Relaxed point defects in SiGeZn2Li2Ag2O8 (P21)

Each is one defect in a periodic cell, named by the atoms that it adds and removes. Nearby atoms may have rearranged, and its site needn't be the most stable one. Unless it was free, the lattice is the bulk crystal's, which may come from another functional.

One O vacancy (Ag16Ge8Li16O63Si8Zn16, charge +2), loosely relaxed in r2SCAN:
127
Lattice="6.8159 0 10.4476 6.8824 0 -10.4431 6.8492 10.6944 0.0023" pbc="T T T"
O 12.482 8.909 -9.962
O 8.79 1.867 -8.402
Li 8.571 3.688 -7.972
Ge 10.313 6.367 -7.987
Li 12.061 8.971 -8.018
Ag 6.829 0.893 -7.766
O 10.269 4.618 -7.621
O 11.737 7.175 -7.325
O 13.756 9.354 -7.02
O 10.129 1.663 -5.891
Zn 12.062 7 -5.382
Li 8.583 7.117 -5.427
Si 13.725 9.559 -5.393
O 13.722 5.938 -5.288
Ag 10.351 9.617 -5.336
O 6.846 0.491 -5.109
Ag 10.2 4.092 -5.11
Li 5.222 1.633 -5.031
Zn 8.541 1.298 -4.945
Si 6.32 4.508 -4.874
O 12.42 8.842 -4.737
O 15.056 8.889 -4.716
O 10.305 6.529 -4.628
O 6.701 4.101 -3.382
O 13.67 4.051 -3.403
O 4.807 1.826 -3.127
O 8.797 1.845 -3.109
O 11.636 1.811 -3.118
Ge 10.314 6.328 -2.856
Ag 13.768 6.364 -2.762
Li 12.056 8.946 -2.799
Zn 8.573 8.987 -2.792
Zn 15.378 8.966 -2.758
O 10.292 9.95 -2.666
O 17.077 9.989 -2.729
O 10.261 4.558 -2.648
Ag 6.916 6.464 -2.643
Zn 12.02 3.635 -2.459
Ge 3.395 1.01 -2.418
Ag 6.778 1.028 -2.378
Ge 10.224 1.041 -2.391
Li 8.474 3.641 -2.409
Zn 5.098 3.566 -2.284
O 8.935 7.149 -2.113
O 11.722 7.125 -2.142
O 15.773 7.153 -2.083
O 13.738 9.396 -1.799
O 3.38 1.287 -0.654
O 10.192 1.274 -0.633
O 8.085 3.563 -0.471
O 12.339 3.592 -0.507
O 14.965 3.585 -0.52
O 5.473 3.589 -0.396
Li 8.589 7.054 -0.174
Zn 12.049 7.068 -0.191
Li 15.415 7.069 -0.179
Si 6.906 9.643 -0.185
Si 13.734 9.643 -0.172
O 6.84 5.932 -0.056
O 13.688 5.953 -0.134
Zn 5.21 7.061 -0.118
Ag 10.332 9.584 -0.087
Ag 17.187 9.59 -0.06
Ag 10.201 4.226 0.038
Ag 3.33 4.269 0.049
O 6.847 0.573 0.091
O 13.701 0.573 0.058
Zn 1.607 1.709 0.078
Si 13.654 4.337 0.123
Li 5.126 1.704 0.233
Zn 8.46 1.718 0.201
Li 11.988 1.706 0.162
Si 6.809 4.318 0.23
O 8.226 8.941 0.502
O 12.415 8.914 0.479
O 15.046 8.923 0.494
O 10.354 6.517 0.665
O 17.18 6.551 0.685
O 13.673 4.113 1.753
O 6.824 4.075 1.851
O 11.663 1.81 2.068
O 4.767 1.87 2.117
O 8.83 1.883 2.132
Ge 10.347 6.387 2.441
Ag 13.704 6.437 2.391
Zn 8.549 9.006 2.448
Zn 15.38 9.02 2.446
Li 12.048 9.093 2.417
Ag 6.893 6.393 2.498
O 17.099 9.993 2.581
Zn 12.049 3.62 2.675
Ag 6.79 1.083 2.765
Ge 10.243 1.061 2.814
Ge 3.323 1.156 2.821
Zn 5.165 3.685 2.814
O 10.206 10.074 2.769
Li 8.524 3.672 2.868
O 10.407 4.664 2.914
O 8.918 7.182 3.107
O 15.704 7.181 3.115
O 11.731 7.298 3.069
O 13.741 9.454 3.423
O 10.272 1.36 4.573
O 12.773 3.347 4.559
O 5.577 3.558 4.725
O 8.225 3.651 4.821
Li 8.534 7.059 5.017
Zn 11.964 7.313 4.998
Si 13.755 9.724 5.045
O 13.503 5.986 5.13
Ag 10.265 9.702 5.162
O 6.905 0.651 5.289
Ag 10.419 4.324 5.336
Li 5.188 1.765 5.426
Zn 8.528 1.773 5.385
Si 6.85 4.315 5.417
O 15.034 8.944 5.711
O 12.417 9.056 5.725
O 10.319 6.697 5.856
O 8.802 1.823 7.342
Ge 10.301 6.408 7.618
O 10.293 4.619 7.715
Li 12.029 9.021 7.667
Ag 6.775 0.981 7.929
Li 8.458 3.627 7.982
O 11.701 7.185 8.361
O 13.744 9.379 8.641

One O vacancy (Ag16Ge8Li16O63Si8Zn16, charge +1, atomic moments summing to 0.6 μB), loosely relaxed in r2SCAN:
127
Lattice="6.8159 0 10.4476 6.8824 0 -10.4431 6.8492 10.6944 0.0023" pbc="T T T"
O 12.444 8.894 -9.977
O 8.778 1.869 -8.34
Ge 10.317 6.378 -8.007
Li 12.068 8.987 -8.027
Ag 6.791 1.001 -7.676
Li 8.424 3.654 -7.648
O 10.256 4.635 -7.645
O 11.735 7.194 -7.334
O 13.758 9.404 -7.034
O 10.16 1.427 -5.861
O 7.742 3.496 -5.794
Zn 12.083 7.034 -5.389
Li 8.568 7.111 -5.433
Ag 10.33 9.537 -5.355
Si 13.757 9.609 -5.403
O 13.715 5.945 -5.292
O 6.852 0.533 -5.115
Zn 8.401 1.744 -5.05
Ag 10.121 4.179 -5.15
Si 6.676 4.417 -4.992
Li 5.103 1.311 -4.857
O 12.44 8.891 -4.747
O 15.069 8.889 -4.746
O 10.321 6.622 -4.615
O 6.693 4.071 -3.402
O 13.655 4.065 -3.392
O 4.784 1.772 -3.056
O 11.616 1.832 -3.114
O 8.783 1.876 -3.12
Ge 10.31 6.366 -2.854
Ag 13.746 6.374 -2.761
Zn 8.533 8.99 -2.788
Li 12.056 8.968 -2.802
Zn 15.387 8.973 -2.793
Ag 6.91 6.404 -2.707
O 10.258 9.942 -2.662
O 17.078 9.993 -2.682
O 10.255 4.598 -2.647
Zn 11.997 3.655 -2.457
Ge 3.347 0.994 -2.361
Ag 6.82 1.042 -2.382
Ge 10.193 1.055 -2.414
Zn 5.091 3.595 -2.364
Li 8.458 3.652 -2.406
O 15.767 7.143 -2.149
O 8.909 7.159 -2.118
O 11.719 7.153 -2.131
O 13.751 9.397 -1.805
O 3.325 1.254 -0.602
O 10.171 1.297 -0.646
O 8.067 3.566 -0.464
O 12.297 3.612 -0.493
O 14.919 3.562 -0.48
O 5.455 3.57 -0.439
Zn 5.175 7.053 -0.188
Li 8.543 7.064 -0.196
Zn 12.059 7.072 -0.187
Li 15.42 7.058 -0.217
Si 6.867 9.642 -0.188
Si 13.743 9.645 -0.18
O 6.804 5.926 -0.077
O 13.683 5.945 -0.094
Ag 10.325 9.554 -0.076
Ag 17.18 9.604 -0.104
Ag 10.16 4.273 0.039
O 6.846 0.571 0.097
O 13.659 0.568 0.08
Ag 3.314 4.227 0.106
Zn 1.569 1.71 0.158
Li 5.096 1.71 0.233
Zn 8.452 1.725 0.202
Li 11.954 1.721 0.175
Si 6.768 4.31 0.21
Si 13.622 4.327 0.155
O 8.183 8.929 0.483
O 12.437 8.906 0.478
O 15.062 8.928 0.482
O 10.331 6.595 0.64
O 17.165 6.566 0.665
O 6.773 4.075 1.836
O 13.603 4.094 1.791
O 4.743 1.873 2.125
O 8.799 1.883 2.149
O 11.627 1.861 2.119
Ge 10.308 6.432 2.411
Ag 13.726 6.416 2.442
Zn 8.525 9.03 2.427
Zn 15.376 9.03 2.428
Li 12.045 9.06 2.415
Ag 6.878 6.388 2.471
Zn 11.947 3.696 2.648
O 10.223 10.031 2.612
O 17.092 10.019 2.628
Ge 3.318 1.101 2.825
Ag 6.751 1.08 2.771
Zn 5.128 3.684 2.829
O 10.29 4.674 2.759
Ge 10.209 1.084 2.853
Li 8.464 3.683 2.878
O 8.884 7.206 3.095
O 15.72 7.208 3.108
O 11.719 7.255 3.085
O 13.738 9.454 3.411
O 10.255 1.412 4.61
O 5.54 3.584 4.746
O 8.214 3.655 4.833
Li 8.55 7.028 5.009
Zn 11.998 7.203 5.035
Si 13.731 9.71 5.036
Ag 10.281 9.685 5.129
Ag 10.818 4.141 5.158
O 13.596 6.008 5.157
O 6.874 0.636 5.29
Li 5.116 1.768 5.421
Zn 8.478 1.796 5.424
Si 6.839 4.323 5.425
O 12.404 9.005 5.699
O 15.02 8.953 5.71
O 10.331 6.513 5.801
O 8.765 1.805 7.377
Ge 10.275 6.32 7.576
Li 11.996 8.994 7.643
O 10.226 4.563 7.816
Ag 6.725 0.992 7.949
Li 8.444 3.625 8.011
O 11.674 7.144 8.295
O 13.7 9.388 8.635

One Zn vacancy (Ag16Ge8Li16O64Si8Zn15, charge -2), loosely relaxed in r2SCAN:
127
Lattice="6.8159 0 10.4476 6.8824 0 -10.4431 6.8492 10.6944 0.0023" pbc="T T T"
O 12.475 8.91 -10.012
O 8.876 1.881 -8.311
Ge 10.355 6.34 -8.013
Li 12.211 8.972 -8.032
O 10.412 4.561 -7.805
Ag 6.827 1.051 -7.678
Li 8.536 3.721 -7.62
O 11.786 7.176 -7.359
O 13.815 9.437 -7.027
O 10.234 1.29 -5.854
O 8.133 3.588 -5.654
Li 8.517 6.945 -5.381
Zn 12.045 7.152 -5.398
Si 13.757 9.662 -5.396
O 13.671 5.925 -5.292
Ag 10.241 4.29 -5.155
O 6.896 0.596 -5.137
Li 5.146 1.709 -5.005
Zn 8.508 1.73 -5.038
Si 6.82 4.307 -4.986
O 12.443 8.947 -4.773
O 15.072 8.933 -4.73
O 10.342 6.621 -4.56
O 6.817 4.03 -3.365
O 13.642 4.078 -3.387
O 4.795 1.839 -3.102
O 8.842 1.85 -3.083
O 11.648 1.847 -3.088
Zn 8.562 9.012 -2.864
Li 11.996 9.041 -2.901
Ge 10.327 6.396 -2.798
Ag 13.729 6.418 -2.788
Zn 15.378 9.007 -2.761
Ag 6.911 6.385 -2.737
O 10.235 9.998 -2.65
O 17.096 9.975 -2.647
Ag 6.811 1.042 -2.483
O 10.295 4.644 -2.502
Ge 10.249 1.028 -2.377
Ge 3.364 1.059 -2.416
Zn 5.16 3.643 -2.391
Li 8.519 3.646 -2.399
Zn 12.01 3.66 -2.389
O 8.91 7.201 -2.11
O 11.727 7.23 -2.115
O 15.754 7.161 -2.15
O 13.677 9.443 -1.884
O 3.359 1.327 -0.647
O 10.264 1.31 -0.622
O 5.515 3.551 -0.452
O 8.125 3.564 -0.475
O 14.952 3.595 -0.455
O 12.364 3.623 -0.443
Li 8.559 7.069 -0.202
Zn 12.066 7.096 -0.173
Li 15.462 7.083 -0.224
Si 6.904 9.647 -0.202
Ag 10.301 9.593 -0.161
Si 13.742 9.632 -0.239
O 6.843 5.91 -0.067
O 13.691 5.975 -0.138
Zn 5.213 7.052 -0.141
O 6.897 0.568 0.041
O 13.73 0.575 0.081
Zn 8.504 1.705 0.137
Zn 1.63 1.75 0.192
Li 12.022 1.763 0.21
Ag 3.376 4.202 0.16
Ag 10.224 4.212 0.164
Si 6.823 4.29 0.2
Si 13.67 4.373 0.217
Ag 17.061 9.591 0.233
Li 5.178 1.673 0.252
O 15.006 8.833 0.344
O 12.4 8.956 0.442
O 8.198 8.909 0.479
O 10.325 6.643 0.639
O 17.189 6.595 0.664
O 6.84 4.042 1.823
O 13.703 4.216 1.842
O 8.904 1.853 2.077
O 11.735 2.054 2.092
O 4.891 1.727 2.156
Ag 13.867 7.055 2.198
Ge 10.309 6.388 2.405
Zn 8.535 9.001 2.424
Li 11.919 9.043 2.389
Ag 6.907 6.31 2.526
O 10.209 9.988 2.545
O 17.564 10.179 2.527
Ag 7.447 0.371 2.625
O 10.273 4.64 2.689
Ge 3.41 1.049 2.819
Ge 10.389 1.179 2.831
Zn 5.218 3.536 2.803
Li 8.485 3.606 2.841
Zn 12.086 3.829 2.835
O 8.898 7.184 3.116
O 11.736 7.165 3.091
O 15.781 6.984 3.256
O 13.343 9.417 3.547
Ag 16.358 9.265 4.06
O 10.217 1.487 4.572
O 8.05 3.542 4.76
O 5.458 3.565 4.771
O 12.341 3.589 4.776
Li 8.546 7.076 5.038
Zn 12.044 7.061 5.035
Ag 10.316 9.611 5.144
Si 13.561 9.626 5.137
O 13.642 5.926 5.239
Zn 8.423 1.639 5.344
Li 5.114 1.717 5.436
Ag 10.169 4.162 5.368
Si 6.764 4.302 5.426
O 6.785 0.539 5.476
O 14.925 8.86 5.678
O 10.31 6.575 5.852
O 12.328 8.848 5.883
O 8.783 1.868 7.31
Ge 10.294 6.363 7.62
Li 11.979 8.974 7.762
O 10.258 4.611 7.918
Ag 6.777 1.039 8.003
Li 8.45 3.652 8.042
O 11.696 7.147 8.36
O 13.745 9.409 8.622

One Zn vacancy (Ag16Ge8Li16O64Si8Zn15, charge -1, atomic moments summing to 0.9 μB), loosely relaxed in r2SCAN:
127
Lattice="6.8159 0 10.4476 6.8824 0 -10.4431 6.8492 10.6944 0.0023" pbc="T T T"
O 12.464 8.941 -10.03
O 8.897 1.895 -8.308
Ge 10.37 6.412 -8.003
Li 12.219 8.986 -8.039
O 10.367 4.642 -7.76
Ag 6.866 1.073 -7.665
Li 8.529 3.711 -7.614
O 11.813 7.211 -7.348
O 13.814 9.45 -7.039
O 10.236 1.27 -5.842
O 8.117 3.56 -5.662
Li 8.52 6.939 -5.384
Zn 12.079 7.13 -5.382
Si 13.753 9.664 -5.405
O 13.696 5.917 -5.291
O 6.889 0.595 -5.138
Ag 10.229 4.252 -5.131
Li 5.129 1.655 -5.02
Zn 8.51 1.715 -5.027
Si 6.805 4.286 -5.002
O 12.429 8.953 -4.797
O 15.066 8.933 -4.734
O 10.349 6.617 -4.581
O 6.802 4.037 -3.376
O 13.646 4.069 -3.383
O 4.786 1.834 -3.118
O 8.836 1.828 -3.069
O 11.64 1.837 -3.069
Zn 8.568 9.009 -2.857
Li 11.997 9.038 -2.907
Ag 6.909 6.377 -2.755
Ge 10.328 6.39 -2.817
Ag 13.736 6.405 -2.776
Zn 15.369 8.999 -2.772
O 10.238 9.991 -2.645
O 17.096 9.954 -2.56
Ag 6.792 1.041 -2.488
O 10.296 4.637 -2.523
Ge 10.244 1.022 -2.351
Ge 3.366 1.052 -2.411
Zn 5.154 3.636 -2.396
Li 8.509 3.644 -2.408
Zn 12.012 3.657 -2.383
O 8.908 7.191 -2.129
O 11.73 7.22 -2.13
O 15.759 7.161 -2.147
O 13.684 9.446 -1.876
O 3.363 1.323 -0.645
O 10.251 1.31 -0.595
O 5.5 3.57 -0.453
O 8.112 3.58 -0.476
O 12.366 3.639 -0.433
O 14.96 3.614 -0.43
Zn 5.228 7.047 -0.15
Li 8.562 7.072 -0.212
Zn 12.059 7.099 -0.19
Li 15.449 7.093 -0.223
Si 13.759 9.648 -0.236
Si 6.916 9.665 -0.212
O 6.845 5.925 -0.068
O 13.698 5.996 -0.093
Ag 10.332 9.596 -0.148
O 6.882 0.58 0.053
O 13.739 0.59 0.079
Zn 8.478 1.726 0.118
Ag 10.215 4.234 0.137
Ag 17.121 9.524 0.148
Zn 1.643 1.763 0.197
Li 12.031 1.777 0.208
Ag 3.382 4.243 0.168
Si 6.809 4.305 0.201
Si 13.671 4.387 0.234
Li 5.168 1.693 0.262
O 15.066 8.9 0.347
O 8.195 8.913 0.478
O 12.448 8.934 0.461
O 10.327 6.648 0.637
O 17.194 6.644 0.674
O 6.814 4.061 1.825
O 13.687 4.213 1.86
O 8.874 1.86 2.072
O 11.725 1.993 2.111
O 4.892 1.759 2.176
Ag 13.901 7.003 2.24
Ge 10.317 6.385 2.401
Zn 8.544 9.006 2.421
Li 11.927 9.024 2.392
O 17.409 10.088 2.419
Ag 6.929 6.322 2.524
O 10.224 9.99 2.536
Ag 7.389 0.404 2.627
O 10.265 4.633 2.683
Ge 3.421 1.048 2.827
Ge 10.344 1.128 2.77
Zn 5.179 3.581 2.808
Li 8.467 3.625 2.828
Zn 12.061 3.801 2.825
O 11.756 7.148 3.08
O 8.917 7.194 3.119
O 15.834 7.203 3.246
O 13.358 9.417 3.545
Ag 16.395 9.325 4.142
O 10.176 1.227 4.544
O 8.066 3.529 4.767
O 5.465 3.568 4.77
O 12.315 3.559 4.774
Zn 12.044 7.044 5.028
Li 8.554 7.07 5.034
Si 13.557 9.628 5.137
O 13.647 5.903 5.189
Ag 10.318 9.61 5.17
Zn 8.415 1.64 5.36
Li 5.11 1.719 5.445
Ag 10.173 4.135 5.364
Si 6.773 4.295 5.43
O 6.781 0.535 5.48
O 14.94 8.868 5.666
O 10.316 6.562 5.85
O 12.336 8.833 5.88
O 8.788 1.864 7.311
Ge 10.295 6.356 7.618
Li 11.992 8.965 7.761
O 10.254 4.605 7.918
Ag 6.779 1.056 8.009
Li 8.452 3.651 8.057
O 11.697 7.144 8.358
O 13.753 9.417 8.616

One Si vacancy (Ag16Ge8Li16O64Si7Zn16, charge -4), loosely relaxed in r2SCAN:
127
Lattice="6.8159 0 10.4476 6.8824 0 -10.4431 6.8492 10.6944 0.0023" pbc="T T T"
O 12.49 8.892 -9.953
O 8.969 1.793 -8.271
Ge 10.323 6.374 -8.005
Li 12.085 9.009 -8.011
O 10.354 4.637 -7.669
Ag 6.849 1.205 -7.558
Li 8.595 3.622 -7.483
O 11.761 7.203 -7.351
O 13.791 9.458 -7.042
O 10.277 1.237 -5.812
O 8.149 3.541 -5.533
Li 8.524 7.025 -5.489
O 13.696 5.91 -5.384
Zn 12.093 7.049 -5.39
Si 13.767 9.659 -5.413
Ag 10.342 9.542 -5.342
O 6.873 0.572 -5.091
Ag 10.284 4.245 -5.067
Li 5.081 1.743 -5.002
Zn 8.52 1.687 -5.034
Si 6.801 4.268 -4.961
O 12.468 8.905 -4.776
O 15.067 8.925 -4.75
O 10.318 6.727 -4.623
O 13.645 4.048 -3.478
O 6.79 4.057 -3.319
O 8.839 1.849 -3.086
O 11.665 1.845 -3.118
O 4.75 1.872 -3.093
Ge 10.318 6.448 -2.855
Ag 6.932 6.401 -2.799
Li 12.114 8.977 -2.824
Zn 15.382 9.019 -2.795
Zn 8.542 9.06 -2.771
O 10.243 4.681 -2.691
O 10.304 9.957 -2.72
O 17.127 9.987 -2.707
Ag 6.775 1.142 -2.471
Ge 3.368 1.013 -2.387
Ge 10.268 1.047 -2.406
Li 8.509 3.676 -2.429
Zn 5.121 3.676 -2.349
Zn 11.997 3.693 -2.295
O 11.715 7.241 -2.156
O 15.822 7.242 -2.15
O 8.895 7.219 -2.113
Ag 13.862 5.67 -2.034
O 13.765 9.511 -1.821
O 15.097 3.255 -0.893
O 3.418 1.161 -0.621
O 10.19 1.239 -0.639
O 8.081 3.629 -0.477
O 5.434 3.648 -0.427
O 12.178 3.57 -0.444
O 13.789 6.756 -0.161
Zn 5.229 7.069 -0.178
Li 8.554 7.057 -0.209
Zn 11.981 7.239 -0.173
Li 15.492 7.391 -0.21
Si 13.733 9.802 -0.201
Ag 16.334 4.714 -0.084
O 6.84 5.956 -0.052
Ag 10.276 9.563 -0.122
Si 6.911 9.675 -0.142
O 6.838 0.744 -0.004
Ag 17.284 9.696 -0.04
Ag 10.219 4.167 0.065
Li 5.08 1.795 0.2
Zn 8.499 1.787 0.157
Si 6.766 4.333 0.195
O 13.741 0.555 0.255
Zn 1.668 1.859 0.288
Li 12.112 1.887 0.341
O 8.194 8.878 0.504
O 12.417 9.158 0.5
O 15.094 9.202 0.487
O 10.277 6.701 0.644
O 17.216 6.623 0.662
Ag 13.69 5.023 0.99
O 6.799 4.074 1.82
O 8.765 1.823 2.119
O 4.862 1.783 2.151
O 11.557 1.788 2.157
O 13.723 3.51 2.332
Ge 10.336 6.393 2.397
Li 12.111 8.913 2.392
Zn 15.322 8.898 2.41
Zn 8.558 9.002 2.441
Ag 6.915 6.401 2.466
O 10.312 9.909 2.624
O 17.053 9.92 2.6
Ag 6.822 0.906 2.717
O 10.225 4.646 2.734
Ge 10.169 0.991 2.827
Zn 5.14 3.639 2.755
Li 8.479 3.634 2.796
Zn 11.946 3.686 2.805
Ge 3.46 0.974 2.865
O 11.776 7.152 3.045
O 15.715 7.148 3.098
O 8.916 7.188 3.129
O 13.723 9.368 3.438
O 10.135 1.248 4.591
O 5.485 3.541 4.699
O 8.077 3.537 4.719
O 12.283 3.563 4.872
Zn 12.121 7.015 4.935
Li 8.539 7.064 5.033
Ag 10.344 9.505 5.121
Si 13.71 9.625 5.059
O 13.687 5.889 5.232
O 6.776 0.547 5.29
Ag 10.152 4.284 5.3
Zn 8.387 1.662 5.362
Si 6.773 4.304 5.357
Li 5.146 1.713 5.462
O 12.438 8.848 5.723
O 15.026 8.925 5.728
O 10.352 6.729 5.803
O 8.779 1.705 7.254
Ge 10.332 6.461 7.562
O 10.301 4.693 7.735
Li 12.071 9.041 7.652
Li 8.587 3.557 7.806
O 11.746 7.22 8.326
Ag 6.788 1.515 8.434
O 13.738 9.504 8.673

One Si vacancy (Ag16Ge8Li16O64Si7Zn16, charge -3, atomic moments summing to 0.9 μB), loosely relaxed in r2SCAN:
127
Lattice="6.8159 0 10.4476 6.8824 0 -10.4431 6.8492 10.6944 0.0023" pbc="T T T"
O 12.483 8.904 -9.957
O 8.95 1.771 -8.266
Ge 10.326 6.371 -7.999
Li 12.085 9.006 -8.009
O 10.342 4.629 -7.684
Ag 6.842 1.183 -7.563
Li 8.587 3.602 -7.507
O 11.759 7.198 -7.339
O 13.796 9.455 -7.041
O 10.28 1.238 -5.804
O 8.131 3.529 -5.571
Li 8.527 7.017 -5.5
Zn 12.098 7.049 -5.379
Si 13.774 9.66 -5.412
O 13.702 5.909 -5.343
Ag 10.348 9.528 -5.341
O 6.879 0.575 -5.096
Ag 10.261 4.223 -5.055
Li 5.086 1.734 -4.996
Zn 8.525 1.685 -5.027
Si 6.803 4.269 -4.967
O 12.475 8.905 -4.773
O 15.079 8.933 -4.749
O 10.322 6.697 -4.625
O 13.651 4.026 -3.461
O 6.79 4.048 -3.33
O 4.763 1.873 -3.09
O 8.851 1.861 -3.083
O 11.683 1.893 -3.067
Ge 10.327 6.435 -2.856
Ag 6.935 6.398 -2.798
Zn 8.554 9.039 -2.777
Li 12.111 8.997 -2.83
Zn 15.404 9.051 -2.798
O 10.285 4.67 -2.655
O 10.297 9.97 -2.716
O 17.145 10.016 -2.68
Ag 6.787 1.14 -2.468
Ge 3.376 1.024 -2.386
Ge 10.278 1.077 -2.386
Zn 5.123 3.681 -2.35
Li 8.509 3.678 -2.423
Ag 13.831 5.891 -2.284
Zn 12.064 3.723 -2.25
O 11.725 7.247 -2.171
O 15.824 7.256 -2.165
O 8.908 7.205 -2.111
O 13.773 9.504 -1.823
O 15.046 3.33 -0.787
O 3.399 1.19 -0.62
O 10.217 1.293 -0.62
O 8.05 3.609 -0.487
O 5.412 3.662 -0.423
O 12.134 3.663 -0.368
O 13.766 6.653 -0.215
Zn 5.236 7.076 -0.18
Li 8.558 7.068 -0.204
Zn 11.98 7.253 -0.182
Li 15.475 7.362 -0.222
Si 13.741 9.793 -0.204
Ag 16.392 4.707 -0.053
O 6.843 5.959 -0.051
Ag 10.28 9.588 -0.101
Si 6.907 9.674 -0.15
O 6.844 0.73 0.004
Ag 17.263 9.709 -0.032
Ag 10.125 4.229 0.064
O 13.727 0.571 0.197
Li 5.076 1.803 0.207
Zn 8.497 1.779 0.169
Si 6.752 4.336 0.198
Zn 1.656 1.831 0.277
Li 12.097 1.903 0.347
O 8.195 8.898 0.51
O 12.424 9.132 0.489
O 15.087 9.16 0.483
O 10.294 6.699 0.643
O 17.225 6.613 0.664
Ag 13.661 4.859 0.773
O 6.793 4.077 1.822
O 8.767 1.822 2.128
O 4.849 1.788 2.152
O 11.558 1.775 2.177
O 13.697 3.501 2.226
Ge 10.35 6.392 2.399
Li 12.119 8.915 2.401
Zn 15.321 8.897 2.417
Zn 8.564 9 2.448
Ag 6.916 6.396 2.479
O 10.318 9.906 2.628
O 17.047 9.915 2.603
Ag 6.811 0.934 2.739
O 10.246 4.641 2.714
Ge 10.16 0.983 2.845
Zn 5.136 3.639 2.765
Li 8.479 3.636 2.799
Zn 11.94 3.656 2.839
Ge 3.456 0.971 2.873
O 11.806 7.133 3.031
O 15.692 7.124 3.07
O 8.927 7.182 3.126
O 13.73 9.391 3.442
O 10.135 1.243 4.608
O 5.478 3.549 4.709
O 8.075 3.537 4.723
O 12.285 3.565 4.852
Zn 12.126 7.017 4.933
Li 8.548 7.063 5.034
Ag 10.353 9.502 5.125
Si 13.719 9.628 5.066
O 13.691 5.886 5.226
O 6.788 0.547 5.33
Ag 10.147 4.269 5.322
Zn 8.394 1.672 5.383
Si 6.772 4.296 5.37
Li 5.147 1.723 5.487
O 12.442 8.847 5.72
O 15.034 8.915 5.725
O 10.362 6.707 5.802
O 8.786 1.76 7.287
Ge 10.338 6.457 7.564
Li 12.073 9.035 7.651
O 10.287 4.693 7.771
Li 8.545 3.59 7.886
Ag 6.802 1.357 8.331
O 11.748 7.219 8.326
O 13.745 9.477 8.667

One Ge vacancy (Ag16Ge7Li16O64Si8Zn16, charge -4), relaxed in r2SCAN:
127
Lattice="6.8159 0 10.4476 6.8824 0 -10.4431 6.8492 10.6944 0.0023" pbc="T T T"
O 12.501 8.863 -10.016
Ag 10.107 4.683 -9.897
O 8.75 1.587 -8.287
Li 12.098 9.086 -8.099
O 10.159 3.949 -7.868
Ag 6.658 1.088 -7.625
Li 8.464 3.417 -7.532
Ag 10.75 5.934 -7.52
O 11.857 7.633 -7.065
O 13.811 9.566 -7.022
O 10.229 1.192 -5.836
O 8.048 3.532 -5.664
Ag 10.361 9.19 -5.727
Si 13.767 9.732 -5.386
Li 8.594 6.996 -5.35
Zn 12.167 7.067 -5.262
O 13.757 5.856 -5.238
O 6.89 0.655 -5.086
Li 5.108 1.712 -4.978
Zn 8.554 1.786 -5.028
Si 6.776 4.252 -4.977
O 15.103 9.003 -4.786
O 12.512 9.002 -4.65
O 10.389 6.692 -4.475
O 6.762 3.977 -3.351
O 13.679 3.981 -3.369
O 4.783 1.847 -3.062
O 8.829 1.848 -3.064
O 11.637 1.824 -3.078
Ag 7.038 6.293 -2.756
Ag 13.569 6.313 -2.781
Zn 8.602 8.994 -2.805
Li 12.038 9.019 -2.79
Zn 15.362 9.046 -2.844
Ge 10.334 6.383 -2.749
O 17.118 9.976 -2.657
O 10.292 9.974 -2.592
Ag 6.793 1.054 -2.457
Zn 11.978 3.669 -2.451
Ge 3.383 1.034 -2.364
Ge 10.23 1.031 -2.367
Li 8.5 3.652 -2.397
O 10.287 4.648 -2.396
Zn 5.09 3.692 -2.331
O 15.545 7.208 -2.349
O 8.929 7.201 -2.025
O 11.701 7.244 -2.001
O 13.725 9.454 -1.807
O 3.342 1.291 -0.603
O 10.202 1.257 -0.602
O 12.288 3.532 -0.479
O 8.106 3.558 -0.452
O 17.15 6.521 -0.542
O 14.897 3.52 -0.446
O 5.492 3.581 -0.425
Li 15.32 7.048 -0.382
Zn 5.288 7.027 -0.303
Ag 17.188 9.44 -0.189
Si 6.909 9.656 -0.19
Si 13.749 9.657 -0.178
O 13.621 5.879 -0.141
Li 8.569 7.08 -0.128
Zn 12.066 7.065 -0.068
O 6.896 5.907 -0.015
Ag 10.359 9.612 -0.04
O 6.877 0.578 0.102
O 13.665 0.576 0.094
Zn 1.616 1.734 0.223
Zn 8.469 1.727 0.196
Li 11.949 1.714 0.215
Li 5.082 1.778 0.245
Si 6.801 4.281 0.241
Ag 10.196 4.285 0.174
Si 13.593 4.273 0.172
O 15.053 8.891 0.435
O 8.209 8.949 0.511
O 12.464 8.918 0.517
O 10.316 6.688 0.73
O 13.542 4.076 1.814
O 6.812 4.013 1.858
O 4.82 1.645 2.123
O 8.8 1.923 2.136
O 11.575 1.93 2.109
O 17.094 10.061 2.32
Zn 15.418 8.901 2.389
Ag 14.379 5.983 2.535
Ag 6.629 6.397 2.504
Ge 10.294 6.421 2.501
Li 12.127 8.912 2.482
Zn 8.518 8.969 2.478
O 10.276 9.874 2.592
O 10.215 4.649 2.687
Ge 3.373 0.954 2.841
Ag 6.841 1.074 2.829
Ge 10.193 1.059 2.802
Zn 5.122 3.558 2.867
Li 8.465 3.688 2.864
Zn 11.932 3.719 2.873
O 8.816 7.141 3.159
O 11.755 7.12 3.185
O 15.715 7.33 3.327
O 13.768 9.505 3.405
O 10.202 1.174 4.577
O 5.533 3.487 4.782
O 8.147 3.526 4.794
O 12.246 3.575 4.801
Si 13.768 9.663 5.034
Ag 10.373 9.473 5.092
Zn 12.011 7.007 5.165
Li 8.579 7.05 5.161
O 13.63 5.877 5.258
O 6.853 0.582 5.37
Li 5.066 1.747 5.439
Zn 8.497 1.677 5.407
Si 6.807 4.228 5.439
Ag 10.15 4.403 5.455
O 12.47 8.91 5.673
O 15.07 8.964 5.733
O 10.31 6.665 6.046
O 8.797 1.83 7.359
Li 12.101 9.021 7.571
O 10.226 4.63 7.878
Ge 10.291 6.441 7.941
Ag 6.768 1.063 8.005
Li 8.509 3.655 8.095
O 11.899 7.257 8.121
O 13.784 9.452 8.631
